Relaxed point defects in Ba6Si2O (P21/c)

Each is one defect in a periodic cell, named by the atoms that it adds and removes. Nearby atoms may have rearranged, and its site needn't be the most stable one. Unless it was free, the lattice is the bulk crystal's, which may come from another functional.

O in place of one Si atom (Ba36O7Si11, charge +2), relaxed in r2SCAN:
54
Lattice="7.5841 8.1448 0.0077 7.5956 0 10.9815 7.5727 -8.1448 -10.9661" pbc="T T T"
Si 7.324 -4.654 -8.257
Ba 15.862 0.234 -8.347
Si 11.639 -0.62 -8.158
Ba 10.547 -3.815 -8.098
Ba 12.812 1.81 -6.251
Ba 13.624 -2.678 -6.068
Ba 6.088 -2.558 -5.998
O 11.389 -4.112 -5.515
O 3.824 -4.035 -5.48
Ba 9.169 -5.536 -4.813
Ba 17.479 -1.593 -4.84
Ba 10.264 -1.641 -4.734
Ba 12.147 3.918 -2.883
Ba 12.312 -4.287 -2.817
Si 7.731 -3.382 -2.725
Si 15.513 -3.433 -2.721
O 11.808 -1.763 -2.732
Si 18.755 0.582 -2.725
Ba 6.71 -0.229 -2.585
Ba 13.934 -0.432 -2.548
Ba 10.082 -1.415 -0.924
Ba 16.5 2.394 -0.686
Ba 16.533 -5.671 -0.572
Ba 17.33 -1.44 -0.593
Ba 9.759 6.71 -0.572
Ba 8.737 2.523 -0.531
O 22.708 -0.011 0.039
O 7.525 0.071 -0.039
O 15.12 0.015 0.115
Ba 6.321 -2.399 0.568
Ba 5.249 1.446 0.585
Ba 20.463 1.42 0.561
Ba 6.126 5.712 0.61
Ba 13.774 -2.4 0.69
Ba 13.085 1.576 0.855
Ba 8.469 0.268 2.547
Si 3.917 -0.628 2.732
Ba 16.051 0.257 2.705
Si 7.411 3.471 2.689
Ba 10.622 -3.717 2.833
Si 15.011 3.52 2.821
Si 11.68 -0.553 2.852
Ba 10.622 4.31 2.873
Ba 5.183 1.621 4.81
Ba 13.555 5.628 4.909
Ba 12.792 1.71 5.007
O 11.343 4.123 5.503
Ba 9.146 2.626 6.041
Ba 16.659 2.825 5.985
Ba 9.965 -1.524 6.089
Si 11.131 0.648 8.242
Ba 12.075 3.902 8.154
Si 15.324 4.728 8.235
Ba 6.806 -0.204 8.348

O in place of one Si atom (Ba36O7Si11), relaxed in r2SCAN:
54
Lattice="7.5841 8.1448 0.0077 7.5956 0 10.9815 7.5727 -8.1448 -10.9661" pbc="T T T"
O 15.122 -0.024 -10.93
Ba 15.864 0.248 -8.332
Si 7.345 -4.65 -8.243
Ba 10.554 -3.804 -8.089
Si 11.647 -0.621 -8.145
Ba 12.823 1.797 -6.236
Ba 13.607 -2.672 -6.037
Ba 6.099 -2.552 -5.985
O 11.405 -4.142 -5.519
O 3.821 -4.035 -5.476
Ba 9.189 -5.541 -4.811
Ba 17.463 -1.584 -4.838
Ba 10.229 -1.587 -4.744
Ba 12.13 3.878 -2.872
Ba 12.318 -4.296 -2.81
O 11.799 -1.815 -2.77
Si 15.519 -3.455 -2.719
Si 7.734 -3.395 -2.746
Si 18.771 0.552 -2.721
Ba 13.872 -0.419 -2.56
Ba 6.711 -0.23 -2.59
Ba 10.065 -1.45 -0.95
Ba 16.502 2.405 -0.68
Ba 16.531 -5.665 -0.562
Ba 17.294 -1.439 -0.598
Ba 8.799 2.531 -0.575
Ba 9.783 6.696 -0.575
O 7.545 0.069 -0.041
O 15.093 0.022 0.094
Ba 6.294 -2.406 0.567
Ba 20.445 1.41 0.565
Ba 5.278 1.467 0.561
Ba 6.136 5.721 0.62
Ba 13.753 -2.387 0.712
Ba 13.055 1.602 0.846
Ba 8.467 0.263 2.526
Si 3.919 -0.608 2.721
Ba 16.061 0.291 2.695
Si 7.392 3.466 2.701
Ba 10.615 -3.711 2.838
Si 15.013 3.546 2.81
Si 11.664 -0.539 2.856
Ba 10.598 4.325 2.874
Ba 5.195 1.617 4.803
Ba 13.564 5.625 4.924
Ba 12.814 1.699 4.996
O 11.357 4.136 5.518
Ba 9.162 2.622 6.045
Ba 16.661 2.779 6.011
Ba 9.978 -1.541 6.098
Si 11.132 0.667 8.248
Ba 12.075 3.923 8.155
Si 15.326 4.739 8.223
Ba 6.825 -0.209 8.353

O in place of one Si atom (Ba36O7Si11, charge +1, atomic moments summing to 0.2 μB), relaxed in r2SCAN:
54
Lattice="7.5841 8.1448 0.0077 7.5956 0 10.9815 7.5727 -8.1448 -10.9661" pbc="T T T"
Ba 15.899 0.255 -8.358
Si 7.342 -4.644 -8.248
Si 11.611 -0.62 -8.167
Ba 10.547 -3.801 -8.085
Ba 12.811 1.79 -6.258
Ba 13.612 -2.654 -6.057
Ba 6.071 -2.566 -5.986
O 11.391 -4.103 -5.503
O 3.828 -4.042 -5.483
Ba 17.47 -1.6 -4.85
Ba 9.166 -5.532 -4.811
Ba 10.244 -1.596 -4.716
Ba 12.121 3.847 -2.886
Ba 12.315 -4.283 -2.805
Si 7.728 -3.373 -2.728
Si 15.518 -3.432 -2.732
O 11.806 -1.782 -2.747
Si 18.763 0.57 -2.735
Ba 6.689 -0.262 -2.561
Ba 13.883 -0.39 -2.537
Ba 10.092 -1.379 -0.939
Ba 16.518 2.408 -0.7
Ba 16.528 -5.656 -0.57
Ba 17.308 -1.435 -0.616
Ba 8.775 2.459 -0.581
Ba 9.756 6.718 -0.59
O 22.723 -0.005 0.035
O 7.519 0.062 -0.027
O 15.111 0.019 0.112
Ba 6.336 -2.393 0.578
Ba 20.452 1.411 0.561
Ba 5.258 1.459 0.589
Ba 6.141 5.715 0.604
Ba 13.763 -2.41 0.695
Ba 13.088 1.573 0.871
Ba 8.473 0.274 2.549
Si 3.945 -0.65 2.719
Ba 16.03 0.263 2.679
Si 7.418 3.467 2.691
Ba 10.605 -3.711 2.827
Si 14.998 3.522 2.833
Si 11.681 -0.54 2.884
Ba 10.632 4.301 2.884
Ba 5.174 1.625 4.803
Ba 13.572 5.614 4.913
Ba 12.797 1.717 5.032
O 11.349 4.114 5.5
Ba 16.677 2.784 5.995
Ba 9.972 -1.537 6.082
Ba 9.137 2.622 6.05
Si 11.12 0.671 8.239
Ba 12.082 3.916 8.16
Si 15.353 4.736 8.233
Ba 6.806 -0.2 8.345

O in place of one Ba atom (Ba35O7Si12), loosely relaxed in r2SCAN:
54
Lattice="7.5841 8.1448 0.0077 7.5956 0 10.9815 7.5727 -8.1448 -10.9661" pbc="T T T"
Si 8.044 -4.208 -8.583
Ba 15.547 0.68 -8.331
Si 11.609 -0.522 -8.172
Ba 11.042 -3.768 -8.062
Ba 6.011 -2.89 -6.004
Ba 13.627 -2.511 -5.951
O 11.373 -3.972 -5.343
Ba 9.194 -5.463 -4.897
Ba 17.624 -1.649 -4.82
Ba 10.058 -1.52 -4.817
Ba 9.291 2.459 -4.81
Ba 12.07 -4.271 -2.802
Si 15.297 -3.323 -2.795
Ba 12.11 3.703 -2.842
Si 7.75 -3.534 -2.691
Ba 14.27 -0.068 -2.651
Si 18.768 0.647 -2.741
Ba 6.787 -0.345 -2.514
Si 11.027 0.509 -2.39
Ba 17.262 -1.5 -0.576
Ba 16.361 -5.591 -0.546
Ba 8.851 2.439 -0.501
Ba 16.424 2.406 -0.494
Ba 9.799 6.745 -0.464
Ba 9.695 -1.618 -0.333
O 15.065 -0.016 -0.068
O 22.715 0.003 0.044
O 7.434 -0.147 0.186
Ba 20.307 1.386 0.416
Ba 13.647 -2.597 0.505
Ba 6.277 5.768 0.639
Ba 5.24 1.35 0.694
Ba 12.807 1.336 0.694
Ba 6.079 -2.527 0.769
O 14.449 -5.074 1.41
Ba 15.867 -0.087 2.643
Ba 8.409 0.241 2.71
Si 11.634 -0.887 2.846
Si 3.715 -0.629 2.846
Si 14.949 3.302 2.799
Si 7.209 3.433 2.822
Ba 10.422 4.349 2.97
Ba 10.612 -4.243 3.067
Ba 12.791 1.489 4.9
Ba 5.19 1.524 4.97
Ba 13.634 5.391 4.971
O 11.239 -3.921 5.644
O 11.356 4.083 5.594
Ba 10.002 -1.638 6.126
Ba 9.139 2.629 6.169
Ba 12.2 3.769 8.172
Ba 6.824 -0.309 8.349
Si 11.18 0.636 8.33
Si 15.406 4.637 8.254

O in place of one Ba atom (Ba35O7Si12, charge -2), relaxed in r2SCAN:
54
Lattice="7.5841 8.1448 0.0077 7.5956 0 10.9815 7.5727 -8.1448 -10.9661" pbc="T T T"
Si 7.511 -4.763 -8.367
Ba 16.008 0.188 -8.347
Ba 10.679 -3.914 -8.152
Si 11.427 -0.639 -8.25
Ba 12.731 1.842 -6.309
Ba 13.462 -2.536 -5.994
O 11.296 -4.077 -5.465
O 7.672 0.181 -5.391
Ba 9.669 -1.589 -5
Ba 9.035 -5.455 -4.934
Ba 17.512 -1.673 -4.856
Ba 12.338 3.762 -3.111
Ba 6.888 -0.367 -2.855
Ba 12.009 -4.293 -2.829
Si 15.296 -3.49 -2.764
Si 11.176 0.502 -2.843
Si 18.714 0.575 -2.714
Ba 14.383 -0.252 -2.596
Si 7.945 -3.573 -2.486
Ba 9.051 2.355 -0.683
Ba 16.481 -5.715 -0.61
Ba 9.841 6.627 -0.599
Ba 17.35 -1.509 -0.494
Ba 9.85 -1.425 -0.54
Ba 16.653 2.325 -0.363
O 7.57 0.004 -0.093
O 7.584 8.059 -0.016
O 15.14 -0.086 0.101
Ba 5.345 1.383 0.421
Ba 6.249 -2.515 0.531
Ba 20.507 1.382 0.569
Ba 13.002 1.51 0.554
Ba 6.239 5.63 0.598
Ba 13.738 -2.463 0.731
Ba 8.205 0.265 2.606
Si 4.061 -0.692 2.687
Si 11.387 -0.358 2.659
Si 14.971 3.39 2.764
Si 7.335 3.483 2.832
Ba 15.741 0.06 2.886
Ba 10.629 4.158 2.869
Ba 10.662 -3.617 2.969
Ba 5.112 1.589 4.9
Ba 13.564 5.44 4.895
Ba 12.939 1.361 4.997
O 18.726 3.894 5.489
O 11.291 4.08 5.498
Ba 16.61 2.445 6.048
Ba 9.125 2.555 6.045
Ba 10.094 -1.751 6.123
Ba 12.094 3.796 8.112
Si 11.233 0.563 8.225
Ba 6.772 -0.337 8.327
Si 15.292 4.606 8.288

O in place of one Ba atom (Ba35O7Si12, charge -1, atomic moments summing to 0.2 μB), relaxed in r2SCAN:
54
Lattice="7.5841 8.1448 0.0077 7.5956 0 10.9815 7.5727 -8.1448 -10.9661" pbc="T T T"
Si 7.418 -4.744 -8.41
Ba 16.005 0.176 -8.351
Si 11.408 -0.639 -8.277
Ba 10.613 -3.91 -8.157
Ba 12.73 1.771 -6.273
Ba 13.461 -2.55 -6.027
O 11.31 -4.119 -5.476
O 7.662 0.18 -5.378
Ba 9.652 -1.569 -4.987
Ba 9.016 -5.47 -4.928
Ba 17.522 -1.668 -4.841
Ba 12.342 3.773 -3.111
Ba 11.933 -4.273 -2.885
Ba 6.865 -0.373 -2.847
Si 11.164 0.498 -2.824
Si 15.235 -3.491 -2.749
Si 18.694 0.605 -2.691
Ba 14.371 -0.248 -2.633
Si 7.978 -3.604 -2.443
Ba 9.033 2.381 -0.685
Ba 16.486 -5.713 -0.622
Ba 9.833 6.624 -0.612
Ba 17.377 -1.519 -0.499
Ba 9.785 -1.405 -0.523
Ba 16.613 2.243 -0.315
O 7.568 0.011 -0.111
O 7.564 8.053 -0.012
O 15.13 -0.091 0.08
Ba 5.336 1.378 0.429
Ba 6.243 -2.536 0.542
Ba 20.557 1.344 0.548
Ba 13.752 -2.395 0.641
Ba 12.955 1.505 0.551
Ba 6.221 5.607 0.579
Si 11.416 -0.434 2.648
Ba 8.227 0.255 2.614
Si 4.056 -0.691 2.685
Si 15.021 3.376 2.757
Si 7.339 3.474 2.812
Ba 15.709 0.045 2.925
Ba 10.608 4.191 2.877
Ba 10.789 -3.69 3.007
Ba 5.118 1.588 4.884
Ba 13.577 5.432 4.887
Ba 12.92 1.349 4.982
O 18.731 3.887 5.494
O 11.285 4.094 5.507
Ba 9.102 2.579 6.05
Ba 10.074 -1.734 6.107
Ba 16.598 2.451 6.061
Ba 12.099 3.79 8.105
Si 11.217 0.567 8.217
Ba 6.765 -0.33 8.304
Si 15.282 4.62 8.277

O in place of one Ba atom (Ba35O7Si12, charge +1, atomic moments summing to 0.2 μB), loosely relaxed in r2SCAN:
54
Lattice="7.5841 8.1448 0.0077 7.5956 0 10.9815 7.5727 -8.1448 -10.9661" pbc="T T T"
O 15.106 0.007 -10.901
Si 8.018 -4.177 -8.604
Ba 15.591 0.7 -8.29
Si 11.604 -0.575 -8.195
Ba 11.021 -3.82 -8.043
Ba 6.014 -2.849 -6.014
Ba 13.628 -2.493 -5.981
O 11.387 -3.978 -5.343
Ba 9.181 -5.47 -4.888
Ba 17.604 -1.619 -4.856
Ba 10.041 -1.514 -4.83
Ba 9.245 2.469 -4.788
Ba 12.144 3.663 -2.875
Ba 12.07 -4.246 -2.841
Si 15.305 -3.344 -2.787
Si 7.778 -3.57 -2.656
Ba 14.282 -0.096 -2.687
Si 18.756 0.656 -2.716
Ba 6.758 -0.355 -2.534
Si 11.04 0.479 -2.395
Ba 17.252 -1.525 -0.565
Ba 16.331 -5.615 -0.526
Ba 16.428 2.333 -0.468
Ba 8.88 2.447 -0.503
Ba 9.819 6.76 -0.441
Ba 9.646 -1.618 -0.341
O 15.054 -0.034 -0.079
O 7.451 -0.145 0.174
Ba 13.653 -2.535 0.489
Ba 20.325 1.37 0.452
Ba 6.295 5.778 0.623
Ba 12.801 1.325 0.694
Ba 5.292 1.354 0.661
Ba 6.09 -2.548 0.751
O 14.397 -5.038 1.415
Ba 15.88 -0.073 2.676
Ba 8.418 0.225 2.717
Si 11.624 -0.917 2.824
Si 3.733 -0.608 2.832
Si 14.979 3.301 2.795
Si 7.234 3.435 2.811
Ba 10.445 4.351 2.963
Ba 10.642 -4.23 3.117
Ba 12.785 1.483 4.877
Ba 5.209 1.523 4.97
Ba 13.648 5.395 4.959
O 11.222 -3.916 5.648
O 11.367 4.104 5.584
Ba 9.994 -1.636 6.186
Ba 9.138 2.644 6.156
Ba 12.148 3.815 8.151
Si 15.363 4.642 8.277
Ba 6.819 -0.304 8.351
Si 11.157 0.678 8.354

One interstitial Ba atom (Ba37O6Si12, charge +2), relaxed in r2SCAN:
55
Lattice="7.5841 8.1448 0.0077 7.5956 0 10.9815 7.5727 -8.1448 -10.9661" pbc="T T T"
Si 11.774 -0.595 -8.364
Ba 15.884 0.195 -8.373
Si 7.171 -4.839 -8.328
Ba 11.728 -5.145 -8.126
Ba 9.484 -2.696 -7.642
Ba 12.77 1.576 -6.151
Ba 13.544 -2.594 -6.124
O 11.054 -3.815 -5.825
Ba 9.178 -5.577 -5.003
Ba 17.521 -1.641 -4.856
Ba 9.232 2.628 -4.869
Ba 10.13 -1.558 -4.55
Ba 12.245 -4.373 -2.879
Ba 12.208 3.887 -2.868
Si 7.859 -3.447 -2.824
Si 18.851 0.574 -2.762
Si 15.415 -3.494 -2.726
Ba 6.961 -0.255 -2.739
Ba 14.368 -0.252 -2.637
Si 11.215 0.753 -2.579
Ba 16.609 2.468 -0.749
Ba 2.314 -1.452 -0.605
Ba 17.425 -1.461 -0.585
Ba 16.54 -5.664 -0.495
Ba 9.897 -1.432 -0.512
Ba 9.028 2.51 -0.545
O 7.637 -0.085 -0.067
O 15.265 0.097 -0.067
O 0.107 -0.026 -0.045
Ba 5.419 1.225 0.224
Ba 12.961 -6.694 0.438
Ba 6.275 -2.511 0.545
Ba 12.931 1.454 0.547
Ba 13.75 -2.442 0.586
Ba 6.177 5.663 0.579
Ba 16.099 0.595 2.477
Ba 8.305 0.205 2.596
Si 11.557 -0.626 2.73
Si 4.116 -0.489 2.747
Si 7.458 3.421 2.747
Si 14.979 3.535 2.729
Ba 10.626 -3.826 2.828
Ba 10.71 4.42 2.856
Ba 13.553 -2.642 4.889
Ba 12.801 1.558 4.854
Ba 13.684 5.394 4.983
Ba 5.467 1.029 5.296
O 11.345 -4.022 5.485
O 11.426 3.982 5.451
Ba 9.182 2.617 6.004
Ba 9.993 -1.602 6.06
Ba 12.141 3.815 8.099
Si 11.313 0.584 8.172
Si 15.38 4.647 8.257
Ba 6.933 -0.303 8.402

One interstitial Ba atom (Ba37O6Si12, atomic moments summing to 0.7 μB), loosely relaxed in r2SCAN:
55
Lattice="7.5841 8.1448 0.0077 7.5956 0 10.9815 7.5727 -8.1448 -10.9661" pbc="T T T"
Ba 10.129 -6.317 -8.861
Si 7.235 -4.883 -8.347
Ba 15.198 -0.353 -8.3
Si 11.735 -0.422 -8.161
Ba 10.308 -3.236 -7.849
Ba 6.087 -2.608 -6.112
Ba 13.618 -2.711 -5.953
Ba 12.844 1.717 -5.982
O 3.807 -4.027 -5.464
O 11.358 -3.848 -5.286
Ba 17.607 -1.516 -5.035
Ba 9.208 -5.48 -4.916
Ba 9.228 2.61 -4.897
Ba 10.057 -1.554 -4.64
Si 15.438 -3.353 -2.907
Ba 12.218 -4.336 -2.784
Si 18.693 0.647 -2.782
Ba 12.175 3.95 -2.799
Si 7.794 -3.389 -2.738
Ba 14.41 -0.191 -2.681
Ba 6.839 -0.182 -2.607
Si 11.205 0.751 -2.638
Ba 16.317 -5.688 -0.849
Ba 17.352 -1.459 -0.675
Ba 9.052 2.503 -0.567
Ba 16.527 2.488 -0.629
Ba 9.871 -1.41 -0.527
Ba 9.768 6.763 -0.494
O 7.646 0.023 0.007
O 15.244 0.028 -0.026
Ba 6.03 5.442 0.441
Ba 12.875 -6.716 0.458
Ba 5.47 1.435 0.5
Ba 6.268 -2.473 0.617
Ba 12.975 1.394 0.566
Ba 13.849 -2.413 0.662
Ba 8.378 0.276 2.639
Ba 16.073 0.317 2.585
Si 15.023 3.425 2.739
Si 7.599 3.567 2.691
Si 4.163 -0.768 2.762
Si 11.595 -0.618 2.776
Ba 10.82 4.242 2.792
Ba 10.682 -3.87 2.85
Ba 5.178 1.765 4.814
Ba 12.844 1.594 4.907
Ba 13.695 5.441 4.912
O 11.473 3.927 5.436
Ba 9.154 2.631 5.963
Ba 10.015 -1.631 6.095
Ba 12.035 3.786 8.061
Si 11.206 0.582 8.206
Si 15.28 4.56 8.223
Ba 6.692 -0.399 8.29
O 14.903 7.838 10.913

One interstitial Ba atom (Ba37O6Si12, charge -2, atomic moments summing to 0.7 μB), relaxed in r2SCAN:
55
Lattice="7.5841 8.1448 0.0077 7.5956 0 10.9815 7.5727 -8.1448 -10.9661" pbc="T T T"
O 7.94 -7.815 -10.788
Ba 14.484 -1.367 -8.932
Ba 9.105 -7.087 -8.411
Si 7.336 -4.338 -8.146
Ba 10.592 -3.473 -8.079
Si 11.332 -0.257 -7.985
Ba 12.891 1.749 -5.988
Ba 13.572 -2.646 -5.788
O 11.246 -3.83 -5.381
Ba 17.511 -1.652 -5.067
Ba 9.113 -5.316 -4.934
Ba 9.91 -1.484 -4.798
Si 18.599 0.667 -2.918
Ba 12.076 -4.349 -2.79
Si 15.292 -3.36 -2.829
Ba 12.111 3.901 -2.826
Si 7.764 -3.464 -2.665
Si 11.287 0.659 -2.675
Ba 14.561 -0.149 -2.612
Ba 6.618 -0.199 -2.525
Ba 16.599 -5.578 -0.802
Ba 8.903 2.381 -0.652
Ba 9.837 -1.456 -0.566
Ba 9.777 6.657 -0.615
Ba 17.644 -1.303 -0.51
Ba 16.581 2.436 -0.542
O 15.177 0.044 -0.019
Ba 5.99 4.3 0.006
O 7.625 -0.128 0.054
Ba 13.828 -2.399 0.52
Ba 12.888 1.458 0.53
Ba 6.317 -2.557 0.647
Ba 5.133 1.059 0.566
Ba 13.03 -6.583 0.774
Ba 8.297 0.308 2.597
Si 11.522 -0.602 2.683
Ba 15.762 0.201 2.675
Si 4.172 -0.931 2.849
Si 15.008 3.392 2.797
Ba 10.595 4.229 2.803
Ba 10.641 -3.858 2.861
Si 7.298 3.487 2.856
Ba 5.106 1.585 4.819
Ba 12.678 1.617 4.866
Ba 13.484 -2.46 4.986
Ba 13.652 5.458 4.959
O 11.297 3.98 5.417
O 11.363 -4.056 5.496
Ba 16.768 2.547 6.029
Ba 9.003 2.596 5.995
Ba 9.816 -1.616 6.081
Ba 12.106 3.819 7.936
Si 11.021 0.632 8.126
Si 15.404 4.692 8.108
Ba 6.641 -0.314 8.612

One interstitial Ba atom (Ba37O6Si12, charge -1, atomic moments summing to 1 μB), loosely relaxed in r2SCAN:
55
Lattice="7.5841 8.1448 0.0077 7.5956 0 10.9815 7.5727 -8.1448 -10.9661" pbc="T T T"
O 7.963 -7.862 -10.764
Ba 14.677 -1.414 -8.792
Ba 9.153 -7.067 -8.483
Si 7.308 -4.423 -8.152
Si 11.473 -0.442 -8.134
Ba 10.58 -3.552 -8.034
Ba 12.864 1.638 -6.067
Ba 13.524 -2.758 -5.814
O 11.211 -3.92 -5.388
Ba 17.562 -1.755 -5.049
Ba 9.103 -5.43 -4.919
Ba 9.887 -1.563 -4.806
Si 15.309 -3.437 -2.867
Si 18.617 0.595 -2.922
Ba 12.099 3.816 -2.859
Ba 12.077 -4.414 -2.793
Si 7.761 -3.522 -2.677
Si 11.291 0.58 -2.732
Ba 14.549 -0.224 -2.644
Ba 6.602 -0.286 -2.533
Ba 16.644 -5.667 -0.868
Ba 8.903 2.293 -0.717
Ba 9.849 -1.525 -0.603
Ba 17.609 -1.406 -0.59
Ba 16.604 2.37 -0.557
Ba 9.787 6.603 -0.616
O 15.195 -0.035 -0.061
O 7.619 -0.192 0.037
Ba 5.916 4.396 0.032
Ba 13.821 -2.479 0.474
Ba 12.901 1.386 0.489
Ba 6.306 -2.632 0.625
Ba 5.197 1.041 0.622
Ba 13.084 -6.636 0.694
Si 11.55 -0.672 2.64
Ba 15.83 0.098 2.615
Ba 8.347 0.203 2.566
Ba 10.674 -3.921 2.816
Si 4.078 -1.002 2.803
Si 15.041 3.299 2.76
Si 7.254 3.398 2.805
Ba 10.596 4.109 2.789
Ba 5.125 1.443 4.826
Ba 12.714 1.5 4.832
Ba 13.643 5.364 4.875
Ba 13.49 -2.528 4.983
O 11.324 3.864 5.392
O 18.952 4.004 5.467
Ba 9.837 -1.719 6.035
Ba 9.028 2.504 5.985
Ba 16.754 2.483 6.001
Ba 12.172 3.641 7.902
Si 11.028 0.512 8.091
Si 15.402 4.619 8.115
Ba 6.662 -0.388 8.518

One interstitial Ba atom (Ba37O6Si12, charge +1, atomic moments summing to 0.9 μB), loosely relaxed in r2SCAN:
55
Lattice="7.5841 8.1448 0.0077 7.5956 0 10.9815 7.5727 -8.1448 -10.9661" pbc="T T T"
O 8.136 -7.8 -10.6
Ba 15.045 -1.454 -8.553
Ba 9.246 -6.868 -8.443
Si 11.697 -0.664 -8.309
Si 7.2 -4.401 -8.141
Ba 10.461 -3.554 -7.983
Ba 12.812 1.582 -6.195
Ba 13.456 -2.829 -5.862
O 11.172 -3.938 -5.317
Ba 17.537 -1.758 -5.016
Ba 9.067 -5.436 -4.846
Ba 9.9 -1.62 -4.709
Si 15.321 -3.443 -2.885
Si 18.662 0.569 -2.938
Ba 12.046 3.835 -2.917
Ba 12.131 -4.446 -2.791
Ba 14.463 -0.231 -2.684
Si 11.213 0.645 -2.691
Si 7.686 -3.518 -2.641
Ba 6.705 -0.315 -2.615
Ba 16.646 -5.623 -0.877
Ba 17.491 -1.423 -0.65
Ba 9.871 -1.472 -0.559
Ba 8.861 2.315 -0.574
Ba 16.63 2.393 -0.568
Ba 9.729 6.655 -0.567
O 15.212 -0.053 -0.055
O 7.57 -0.124 0.02
Ba 5.694 4.85 0.197
Ba 13.801 -2.485 0.511
Ba 13.028 1.38 0.505
Ba 13.208 -6.785 0.593
Ba 6.279 -2.591 0.554
Ba 5.2 1.128 0.589
Si 11.496 -0.607 2.644
Ba 8.275 0.129 2.624
Ba 16.016 0.086 2.614
Si 4.029 -1.101 2.675
Si 15.069 3.32 2.69
Si 7.27 3.356 2.681
Ba 10.712 -3.872 2.813
Ba 10.642 3.957 2.81
Ba 5.069 1.39 4.764
Ba 12.763 1.449 4.838
Ba 13.592 5.316 4.831
Ba 13.488 -2.506 4.973
O 11.339 3.827 5.364
O 18.907 4.057 5.491
Ba 8.999 2.506 5.936
Ba 16.71 2.523 6.029
Ba 9.817 -1.74 6.061
Ba 12.122 3.639 7.888
Si 11.109 0.466 8.12
Si 15.306 4.553 8.237
Ba 6.643 -0.379 8.281

One interstitial Si atom (Ba36O6Si13), loosely relaxed in r2SCAN:
55
Lattice="7.5841 8.1448 0.0077 7.5956 0 10.9815 7.5727 -8.1448 -10.9661" pbc="T T T"
O 7.762 -7.94 -10.939
Si 11.496 -0.291 -8.288
Si 7.177 -4.728 -8.151
Ba 15.986 0.255 -8.245
Ba 10.077 -3.325 -7.733
Ba 13.42 -2.624 -6.567
Ba 6.02 -2.623 -5.972
Ba 12.801 1.625 -5.988
O 11.289 -3.963 -5.399
O 11.364 4.089 -5.431
Ba 9.214 -5.601 -4.752
Ba 17.62 -1.688 -4.728
Ba 10.05 -1.579 -4.542
Ba 12.42 -4.361 -2.958
Ba 12.092 3.853 -2.805
Si 7.739 -3.568 -2.668
Ba 6.83 -0.426 -2.604
Ba 14.416 -0.344 -2.583
Si 18.849 0.595 -2.623
Si 11.214 0.677 -2.599
Si 15.619 -3.573 -2.305
Ba 8.762 2.47 -0.732
Ba 9.785 6.624 -0.605
Ba 9.913 -1.478 -0.465
Ba 16.642 2.445 -0.537
Ba 17.436 -1.363 -0.381
Ba 16.902 -5.724 -0.167
O 15.21 0.072 0.001
O 7.667 -0.23 0.065
Ba 6.155 6.141 0.215
Ba 5.263 0.887 0.406
Ba 13.063 -6.477 0.548
Ba 12.895 1.46 0.574
Ba 6.266 -2.634 0.71
Ba 13.831 -2.433 0.664
Si 4.833 3.691 1.547
Si 7.179 3.516 2.096
Ba 8.409 0.34 2.606
Ba 15.878 0.361 2.704
Si 3.939 -0.903 2.778
Si 11.62 -0.611 2.802
Ba 10.725 -3.908 2.9
Si 15.064 3.478 2.881
Ba 10.327 4.219 2.865
Ba 5.012 1.789 4.416
Ba 12.762 1.674 4.959
Ba 13.559 5.598 4.957
O 11.43 4.069 5.703
Ba 10.014 -1.572 6.012
Ba 16.719 2.676 6.076
Ba 9.235 2.682 6.307
Si 15.422 4.918 8.13
Ba 6.969 0.072 8.199
Si 11.24 0.598 8.225
Ba 12.262 3.794 8.277

One interstitial Si atom (Ba36O6Si13, charge -2), loosely relaxed in r2SCAN:
55
Lattice="7.5841 8.1448 0.0077 7.5956 0 10.9815 7.5727 -8.1448 -10.9661" pbc="T T T"
Ba 15.828 0.093 -8.308
Si 7.187 -4.934 -8.232
Ba 11.126 -4.06 -8.193
Si 11.893 -0.773 -8.185
Ba 12.669 1.618 -6.099
Ba 13.729 -2.669 -5.921
O 11.496 -4.138 -5.465
Ba 9.014 -5.362 -5.214
Ba 9.993 -1.667 -5.13
Ba 17.553 -1.6 -4.739
Ba 12.143 3.865 -2.929
Ba 12.062 -4.317 -2.828
Si 7.791 -3.449 -2.846
Si 11.156 0.615 -2.789
Si 15.335 -3.455 -2.666
Ba 6.877 -0.246 -2.707
Si 18.794 0.616 -2.717
Ba 14.379 -0.208 -2.643
Ba 16.515 2.416 -0.723
Ba 2.297 -1.361 -0.597
Ba 9.818 -1.425 -0.602
Ba 9.05 2.464 -0.61
Ba 17.374 -1.533 -0.409
Ba 16.434 -5.527 -0.326
O 15.138 0.127 -0.076
O 0.057 -0.007 -0.036
O 7.601 0.001 -0.041
Ba 5.372 1.404 0.441
Ba 6.32 5.687 0.532
Ba 6.199 -2.438 0.571
Ba 13.7 -2.322 0.605
Ba 20.448 1.386 0.563
Ba 12.967 1.527 0.623
Ba 16.157 0.237 2.588
Ba 8.244 0.278 2.649
Si 15.922 -2.866 2.734
Si 4.022 -0.528 2.716
Si 11.417 -0.537 2.707
Si 7.431 3.489 2.762
Si 14.849 3.523 2.774
Ba 10.478 -3.769 2.858
Ba 10.64 4.357 2.881
Ba 13.565 -2.492 4.799
Ba 12.776 1.638 4.822
Ba 5.198 1.554 5.021
Ba 13.563 5.587 4.953
O 11.365 4.127 5.533
O 18.832 4.106 5.475
Ba 9.943 -1.606 6.103
Ba 9.199 2.63 6.132
Ba 16.685 2.657 6.081
Si 11.275 0.62 8.195
Ba 12.204 3.818 8.151
Si 15.422 4.713 8.283
Ba 6.854 -0.2 8.366
